Trigonal Nb8Cu3NiAl12 from first principles

Nb8Cu3NiAl12 was modelled from Nb2CuAl3 (R-3m; itself a constructed crystal) by replacing 25% of the Cu by Ni in an ordered pattern.

We optimised the atoms and lattice with plane-wave r2SCAN in VASP, keeping the symmetry. We then ran the hybrid HSE06 (VASP) on the result. For comparison we relaxed it with PBEsol (VASP) and the machine-learned potential PET-OMat-S.

Computing times, on virtual CPUs of a shared Intel Xeon server
Method | k-points | One run
r2SCAN (VASP) | 4×4×4 | 3.4 min on 16 CPUs
PBEsol (VASP) | 4×4×4 | 2.5 min on 6 CPUs
HSE06 (VASP) | 4×4×4 | 35 min on 16 CPUs
PET-OMat-S | n/a | under 1 s on 1 CPU
One run is the wall time to compute the 24-atom cell from scratch, at fixed geometry with those k-points, plus any analysis of its bands, orbitals and charges, which differs between methods. HSE06 (VASP) takes its exact exchange from every second k-point along each axis.

The properties listed below are for a state with no moment on Ni. HSE06 tends to make a metal's bands too wide and its moments too large, so a GGA is often nearer to measurement. The density of states is a broadened average over interpolated bands, and can be 20% or more from the value at the Fermi level itself.

{"space_group": "R-3m (No. 166, hexagonal axes)", "abc_angstrom": [10.239, 10.239, 11.887], "angles": [90, 90, 120], "sites": [["Al", "18h", 0.0828, 0.1656, 0.1636], ["Al", "18g", 0, 0.25, 0.5], ["Ni", "3a", 0, 0, 0], ["Cu", "9e", 0, 0.5, 0], ["Nb", "6c", 0, 0, 0.3788], ["Nb", "18h", 0.3328, 0.1664, 0.0452]]}

At 0 K, PET-OMat-S finds no imaginary vibration at the zone centre.

Property | r2SCAN | HSE06 | PBEsol | PET-OMat-S
Formation energy (eV/atom) | −0.512 | n/a | −0.436 | −0.419
Volume per atom (Å³) | 14.99 | n/a | 14.83 | 15.25
Bulk modulus (GPa) | n/a | n/a | n/a | 143
Density of states within 0.4 eV of E_F (states/eV per atom) | 0.39 | 0.26 | 0.46 | n/a

It has no band gap in r2SCAN, and the states at the Fermi level are mainly Nb d. It has none in HSE06 either.